Relaxed structures from a DFT study of cyclo[CH2CH2CH2CHCH] adsorbed on N-terminated ε-TaN(10-11)

They can include metastable forms and reference structures, such as a clean host or a free molecule. Learned potentials proposed many of the starting structures, and made any amorphous part.

A slab (C5H8N48Ta48), relaxed in rev-vdW-DF2 with the first 56 atoms held:
109
Lattice="10.7408 0 0 0 10.4199 0 0 0 27.5" pbc="T T F"
N 3.712 1.023 6
N 9.083 3.628 6
N 3.712 6.233 6
N 9.083 8.838 6
Ta 5.541 0 6.553
Ta 0.17 2.605 6.553
Ta 5.541 5.21 6.553
Ta 0.17 7.815 6.553
Ta 2.224 0 6.961
N 7.594 0.559 6.961
Ta 7.594 2.605 6.961
N 2.224 3.164 6.961
Ta 2.224 5.21 6.961
N 7.594 5.769 6.961
Ta 7.594 7.815 6.961
N 2.224 8.374 6.961
Ta 9.648 0 7.369
Ta 4.277 2.605 7.369
Ta 9.648 5.21 7.369
Ta 4.277 7.815 7.369
N 0.735 1.023 7.922
N 6.106 3.628 7.922
N 0.735 6.233 7.922
N 6.106 8.838 7.922
N 5.292 1.023 8.447
N 10.662 3.628 8.447
N 5.292 6.233 8.447
N 10.662 8.838 8.447
Ta 7.12 0 9
Ta 1.75 2.605 9
Ta 7.12 5.21 9
Ta 1.75 7.815 9
Ta 3.803 0 9.408
N 9.174 0.559 9.408
Ta 9.174 2.605 9.408
N 3.803 3.164 9.408
Ta 3.803 5.21 9.408
N 9.174 5.769 9.408
Ta 9.174 7.815 9.408
N 3.803 8.374 9.408
Ta 0.486 0 9.816
Ta 5.857 2.605 9.816
Ta 0.486 5.21 9.816
Ta 5.857 7.815 9.816
N 2.315 1.023 10.369
N 7.685 3.628 10.369
N 2.315 6.233 10.369
N 7.685 8.838 10.369
N 6.872 1.023 10.894
N 1.501 3.628 10.894
N 6.872 6.233 10.894
N 1.501 8.838 10.894
Ta 8.7 0 11.447
Ta 3.33 2.605 11.447
Ta 8.7 5.21 11.447
Ta 3.33 7.815 11.447
Ta 0.017 2.595 11.842
N 5.386 3.156 11.847
Ta 5.391 5.195 11.846
N 0.021 0.554 11.863
N 0.007 5.757 11.853
Ta 0.022 7.799 11.855
N 5.367 8.369 11.874
Ta 5.382 10.411 11.857
Ta 2.085 0.007 12.281
Ta 7.441 2.603 12.257
Ta 2.065 5.205 12.265
Ta 7.42 7.811 12.273
N 3.889 1.044 12.78
N 9.274 3.626 12.791
N 3.91 6.228 12.804
N 9.269 8.835 12.797
N 8.422 1.002 13.319
N 3.044 3.602 13.313
N 8.416 6.212 13.335
N 3.045 8.792 13.418
Ta 10.364 0.035 13.935
Ta 4.986 2.592 13.907
Ta 10.345 5.221 13.934
Ta 4.961 7.809 13.97
Ta 6.889 10.415 14.246
N 1.607 0.639 14.28
Ta 1.491 2.623 14.265
N 7.009 3.175 14.306
Ta 6.875 5.179 14.256
N 1.635 5.774 14.323
Ta 1.443 7.776 14.255
N 6.999 8.395 14.326
Ta 9.099 2.63 14.593
Ta 3.743 5.176 14.584
Ta 9.093 7.846 14.59
Ta 3.725 10.403 14.693
N 5.419 0.976 15.115
N 10.729 3.586 15.163
N 5.389 6.112 15.159
N 10.723 8.796 15.155
H 3.999 7.708 16.155
C 4.318 8.765 16.218
H 2.158 9.191 16.608
C 3.162 9.655 16.639
H 6.449 9.082 16.805
C 5.444 8.976 17.251
H 5.455 0.703 17.579
H 5.49 8.084 17.9
C 3.508 10.27 17.999
H 3.115 0.871 18.125
C 5.043 10.224 18.06
H 3.072 9.651 18.805
H 5.42 10.187 19.092

A slab (C5H8N48Ta48), relaxed in rev-vdW-DF2 with the first 56 atoms held:
109
Lattice="10.7408 0 0 0 10.4199 0 0 0 27.5" pbc="T T F"
N 3.712 1.023 6
N 9.083 3.628 6
N 3.712 6.233 6
N 9.083 8.838 6
Ta 5.541 0 6.553
Ta 0.17 2.605 6.553
Ta 5.541 5.21 6.553
Ta 0.17 7.815 6.553
Ta 2.224 0 6.961
N 7.594 0.559 6.961
Ta 7.594 2.605 6.961
N 2.224 3.164 6.961
Ta 2.224 5.21 6.961
N 7.594 5.769 6.961
Ta 7.594 7.815 6.961
N 2.224 8.374 6.961
Ta 9.648 0 7.369
Ta 4.277 2.605 7.369
Ta 9.648 5.21 7.369
Ta 4.277 7.815 7.369
N 0.735 1.023 7.922
N 6.106 3.628 7.922
N 0.735 6.233 7.922
N 6.106 8.838 7.922
N 5.292 1.023 8.447
N 10.662 3.628 8.447
N 5.292 6.233 8.447
N 10.662 8.838 8.447
Ta 7.12 0 9
Ta 1.75 2.605 9
Ta 7.12 5.21 9
Ta 1.75 7.815 9
Ta 3.803 0 9.408
N 9.174 0.559 9.408
Ta 9.174 2.605 9.408
N 3.803 3.164 9.408
Ta 3.803 5.21 9.408
N 9.174 5.769 9.408
Ta 9.174 7.815 9.408
N 3.803 8.374 9.408
Ta 0.486 0 9.816
Ta 5.857 2.605 9.816
Ta 0.486 5.21 9.816
Ta 5.857 7.815 9.816
N 2.315 1.023 10.369
N 7.685 3.628 10.369
N 2.315 6.233 10.369
N 7.685 8.838 10.369
N 6.872 1.023 10.894
N 1.501 3.628 10.894
N 6.872 6.233 10.894
N 1.501 8.838 10.894
Ta 8.7 0 11.447
Ta 3.33 2.605 11.447
Ta 8.7 5.21 11.447
Ta 3.33 7.815 11.447
Ta 0.014 7.808 11.841
Ta 5.396 10.395 11.843
N 0.012 0.561 11.86
Ta 0.021 2.601 11.863
N 5.376 3.157 11.861
Ta 5.381 5.199 11.856
N 0.016 5.767 11.858
N 5.381 8.354 11.851
Ta 2.064 0.006 12.27
Ta 7.427 2.602 12.276
Ta 2.071 5.211 12.274
Ta 7.437 7.812 12.258
N 3.919 1.01 12.795
N 9.269 3.63 12.801
N 3.883 6.23 12.8
N 9.275 8.843 12.793
N 8.422 1.006 13.335
N 8.406 6.216 13.318
N 3.043 8.817 13.313
N 3.067 3.579 13.363
Ta 10.352 0.035 13.942
Ta 4.984 2.579 13.935
Ta 10.335 5.248 13.937
Ta 4.968 7.784 13.926
Ta 6.893 10.371 14.247
N 1.645 0.615 14.337
Ta 1.498 2.637 14.338
N 7.001 3.2 14.346
Ta 6.862 5.222 14.256
N 1.57 5.842 14.264
Ta 1.489 7.836 14.256
N 7.003 8.367 14.309
Ta 9.098 2.651 14.603
Ta 9.098 7.852 14.59
Ta 3.74 10.394 14.583
Ta 3.629 5.163 14.675
N 5.408 0.876 15.146
N 5.388 6.179 15.127
N 10.688 3.633 15.188
N 10.737 8.801 15.162
H 4.419 2.421 16.083
C 4.298 3.517 16.135
C 2.829 3.853 16.276
H 3.086 6.088 16.517
H 2.171 3.092 16.73
H 5.952 4.66 17.081
C 2.859 5.137 17.116
C 5.065 4.07 17.354
H 1.879 5.379 17.55
H 5.412 3.239 17.99
C 4.027 4.947 18.103
H 4.449 5.907 18.433
H 3.653 4.42 18.995

A slab (C5H8N48Ta48), relaxed in rev-vdW-DF2 with the first 56 atoms held:
109
Lattice="10.7408 0 0 0 10.4199 0 0 0 27.5" pbc="T T F"
N 3.712 1.023 6
N 9.083 3.628 6
N 3.712 6.233 6
N 9.083 8.838 6
Ta 5.541 0 6.553
Ta 0.17 2.605 6.553
Ta 5.541 5.21 6.553
Ta 0.17 7.815 6.553
Ta 2.224 0 6.961
N 7.594 0.559 6.961
Ta 7.594 2.605 6.961
N 2.224 3.164 6.961
Ta 2.224 5.21 6.961
N 7.594 5.769 6.961
Ta 7.594 7.815 6.961
N 2.224 8.374 6.961
Ta 9.648 0 7.369
Ta 4.277 2.605 7.369
Ta 9.648 5.21 7.369
Ta 4.277 7.815 7.369
N 0.735 1.023 7.922
N 6.106 3.628 7.922
N 0.735 6.233 7.922
N 6.106 8.838 7.922
N 5.292 1.023 8.447
N 10.662 3.628 8.447
N 5.292 6.233 8.447
N 10.662 8.838 8.447
Ta 7.12 0 9
Ta 1.75 2.605 9
Ta 7.12 5.21 9
Ta 1.75 7.815 9
Ta 3.803 0 9.408
N 9.174 0.559 9.408
Ta 9.174 2.605 9.408
N 3.803 3.164 9.408
Ta 3.803 5.21 9.408
N 9.174 5.769 9.408
Ta 9.174 7.815 9.408
N 3.803 8.374 9.408
Ta 0.486 0 9.816
Ta 5.857 2.605 9.816
Ta 0.486 5.21 9.816
Ta 5.857 7.815 9.816
N 2.315 1.023 10.369
N 7.685 3.628 10.369
N 2.315 6.233 10.369
N 7.685 8.838 10.369
N 6.872 1.023 10.894
N 1.501 3.628 10.894
N 6.872 6.233 10.894
N 1.501 8.838 10.894
Ta 8.7 0 11.447
Ta 3.33 2.605 11.447
Ta 8.7 5.21 11.447
Ta 3.33 7.815 11.447
Ta 5.392 5.197 11.846
Ta 0.022 7.8 11.849
Ta 5.371 10.417 11.835
N 0.001 0.553 11.858
Ta 0.018 2.593 11.852
N 5.39 3.156 11.859
N 0.012 5.757 11.852
N 5.379 8.377 11.853
Ta 7.445 2.603 12.278
Ta 2.071 5.213 12.257
Ta 7.439 7.816 12.264
Ta 2.05 10.417 12.275
N 3.894 1.022 12.793
N 9.271 3.622 12.797
N 3.91 6.233 12.789
N 9.286 8.84 12.798
N 3.055 3.62 13.313
N 8.418 6.211 13.32
N 3.041 8.813 13.336
N 8.422 0.986 13.395
Ta 10.345 -0.001 13.926
Ta 4.979 2.621 13.934
Ta 10.347 5.206 13.92
Ta 4.975 7.838 13.932
Ta 1.529 2.612 14.242
N 1.622 0.591 14.338
N 6.985 3.211 14.314
Ta 6.869 5.221 14.275
N 1.638 5.793 14.311
Ta 1.501 7.795 14.261
N 7.01 8.385 14.318
Ta 6.868 10.394 14.355
Ta 3.725 0.04 14.6
Ta 3.727 5.248 14.593
Ta 9.104 7.802 14.593
Ta 9.05 2.625 14.661
N 0.059 3.581 15.099
N 5.332 0.999 15.174
N 5.37 6.187 15.162
N 0 8.756 15.156
C 9.492 0.97 16.149
C 8.139 0.24 16.275
H 10.372 0.363 16.422
H 8.347 9.586 16.51
H 8.831 3.066 16.714
H 6.616 1.578 17.138
C 9.388 2.145 17.139
C 7.389 0.875 17.483
H 10.357 2.549 17.451
H 6.875 0.112 18.086
C 8.471 1.631 18.253
H 9.061 0.951 18.889
H 8.077 2.44 18.888

A slab (C5H8N48Ta48), relaxed in rev-vdW-DF2 with the first 56 atoms held:
109
Lattice="10.7408 0 0 0 10.4199 0 0 0 27.5" pbc="T T F"
N 3.712 1.023 6
N 9.083 3.628 6
N 3.712 6.233 6
N 9.083 8.838 6
Ta 5.541 0 6.553
Ta 0.17 2.605 6.553
Ta 5.541 5.21 6.553
Ta 0.17 7.815 6.553
Ta 2.224 0 6.961
N 7.594 0.559 6.961
Ta 7.594 2.605 6.961
N 2.224 3.164 6.961
Ta 2.224 5.21 6.961
N 7.594 5.769 6.961
Ta 7.594 7.815 6.961
N 2.224 8.374 6.961
Ta 9.648 0 7.369
Ta 4.277 2.605 7.369
Ta 9.648 5.21 7.369
Ta 4.277 7.815 7.369
N 0.735 1.023 7.922
N 6.106 3.628 7.922
N 0.735 6.233 7.922
N 6.106 8.838 7.922
N 5.292 1.023 8.447
N 10.662 3.628 8.447
N 5.292 6.233 8.447
N 10.662 8.838 8.447
Ta 7.12 0 9
Ta 1.75 2.605 9
Ta 7.12 5.21 9
Ta 1.75 7.815 9
Ta 3.803 0 9.408
N 9.174 0.559 9.408
Ta 9.174 2.605 9.408
N 3.803 3.164 9.408
Ta 3.803 5.21 9.408
N 9.174 5.769 9.408
Ta 9.174 7.815 9.408
N 3.803 8.374 9.408
Ta 0.486 0 9.816
Ta 5.857 2.605 9.816
Ta 0.486 5.21 9.816
Ta 5.857 7.815 9.816
N 2.315 1.023 10.369
N 7.685 3.628 10.369
N 2.315 6.233 10.369
N 7.685 8.838 10.369
N 6.872 1.023 10.894
N 1.501 3.628 10.894
N 6.872 6.233 10.894
N 1.501 8.838 10.894
Ta 8.7 0 11.447
Ta 3.33 2.605 11.447
Ta 8.7 5.21 11.447
Ta 3.33 7.815 11.447
Ta 0.017 2.594 11.843
N 5.386 3.156 11.847
Ta 5.391 5.196 11.846
N 0.021 0.554 11.862
N 0.007 5.757 11.853
Ta 0.021 7.8 11.855
N 5.368 8.37 11.873
Ta 5.383 10.411 11.858
Ta 2.085 0.006 12.28
Ta 7.441 2.603 12.257
Ta 2.066 5.205 12.265
Ta 7.42 7.811 12.274
N 3.888 1.044 12.781
N 9.274 3.625 12.791
N 3.909 6.228 12.804
N 9.269 8.836 12.798
N 8.422 1.002 13.32
N 3.045 3.602 13.313
N 8.415 6.212 13.335
N 3.043 8.791 13.419
Ta 10.365 0.035 13.935
Ta 4.985 2.59 13.907
Ta 10.345 5.221 13.934
Ta 4.96 7.807 13.969
Ta 6.888 10.416 14.249
N 1.609 0.638 14.28
Ta 1.491 2.622 14.265
N 7.009 3.175 14.305
Ta 6.874 5.179 14.256
N 1.635 5.774 14.323
Ta 1.441 7.777 14.252
N 6.999 8.396 14.328
Ta 9.099 2.63 14.593
Ta 3.743 5.175 14.586
Ta 9.093 7.847 14.591
Ta 3.719 10.402 14.695
N 5.415 0.975 15.116
N 10.73 3.585 15.163
N 5.386 6.113 15.161
N 10.725 8.795 15.155
H 3.906 7.721 16.193
C 4.328 8.742 16.199
C 3.243 9.722 16.674
H 2.248 9.267 16.81
H 6.271 9.562 16.848
C 5.495 8.857 17.199
H 5.987 7.883 17.344
H 4.26 0.952 17.714
C 3.785 10.404 17.946
C 4.843 9.417 18.472
H 2.981 0.179 18.671
H 4.345 8.598 19.019
H 5.57 9.886 19.154

A slab (C5H8N48Ta48), relaxed in rev-vdW-DF2 with the first 56 atoms held:
109
Lattice="10.7408 0 0 0 10.4199 0 0 0 27.5" pbc="T T F"
N 3.712 1.023 6
N 9.083 3.628 6
N 3.712 6.233 6
N 9.083 8.838 6
Ta 5.541 0 6.553
Ta 0.17 2.605 6.553
Ta 5.541 5.21 6.553
Ta 0.17 7.815 6.553
Ta 2.224 0 6.961
N 7.594 0.559 6.961
Ta 7.594 2.605 6.961
N 2.224 3.164 6.961
Ta 2.224 5.21 6.961
N 7.594 5.769 6.961
Ta 7.594 7.815 6.961
N 2.224 8.374 6.961
Ta 9.648 0 7.369
Ta 4.277 2.605 7.369
Ta 9.648 5.21 7.369
Ta 4.277 7.815 7.369
N 0.735 1.023 7.922
N 6.106 3.628 7.922
N 0.735 6.233 7.922
N 6.106 8.838 7.922
N 5.292 1.023 8.447
N 10.662 3.628 8.447
N 5.292 6.233 8.447
N 10.662 8.838 8.447
Ta 7.12 0 9
Ta 1.75 2.605 9
Ta 7.12 5.21 9
Ta 1.75 7.815 9
Ta 3.803 0 9.408
N 9.174 0.559 9.408
Ta 9.174 2.605 9.408
N 3.803 3.164 9.408
Ta 3.803 5.21 9.408
N 9.174 5.769 9.408
Ta 9.174 7.815 9.408
N 3.803 8.374 9.408
Ta 0.486 0 9.816
Ta 5.857 2.605 9.816
Ta 0.486 5.21 9.816
Ta 5.857 7.815 9.816
N 2.315 1.023 10.369
N 7.685 3.628 10.369
N 2.315 6.233 10.369
N 7.685 8.838 10.369
N 6.872 1.023 10.894
N 1.501 3.628 10.894
N 6.872 6.233 10.894
N 1.501 8.838 10.894
Ta 8.7 0 11.447
Ta 3.33 2.605 11.447
Ta 8.7 5.21 11.447
Ta 3.33 7.815 11.447
N 0.015 0.549 11.848
Ta 0.021 2.589 11.844
Ta 5.39 5.195 11.849
Ta 5.389 10.408 11.845
N 5.378 3.153 11.854
N 10.736 5.767 11.869
Ta 0.012 7.806 11.856
N 5.393 8.367 11.86
Ta 7.437 2.6 12.267
Ta 2.049 5.208 12.272
Ta 7.458 7.82 12.282
Ta 2.072 10.418 12.256
N 3.905 1.021 12.791
N 9.282 3.623 12.801
N 3.896 6.23 12.794
N 9.261 8.851 12.795
N 8.42 0.999 13.324
N 3.046 3.609 13.333
N 3.058 8.82 13.316
N 8.404 6.186 13.403
Ta 4.974 2.619 13.935
Ta 4.995 7.847 13.93
Ta 10.359 10.4 13.91
Ta 10.332 5.205 13.963
Ta 1.508 2.573 14.25
Ta 6.818 5.175 14.249
Ta 1.52 7.812 14.242
Ta 6.862 0.013 14.268
N 1.638 0.567 14.305
N 7.007 3.172 14.322
N 1.626 5.796 14.335
N 6.992 8.439 14.298
Ta 3.73 0.025 14.592
Ta 9.11 2.589 14.592
Ta 3.717 5.244 14.59
Ta 9.082 7.772 14.713
N 0.03 3.532 15.135
N 5.34 6.202 15.142
N 0.051 8.776 15.107
N 5.364 0.98 15.162
C 9.692 6.22 16.453
H 6.977 5.114 16.591
H 9.175 4.041 16.748
H 0.017 6.332 16.688
C 8.816 7.405 16.829
C 9.06 5.036 17.216
H 6.651 7.376 17.299
H 9.349 8.247 17.294
C 7.604 5.403 17.464
C 7.601 6.924 17.627
H 9.594 4.956 18.182
H 7.155 4.86 18.31
H 7.733 7.179 18.694
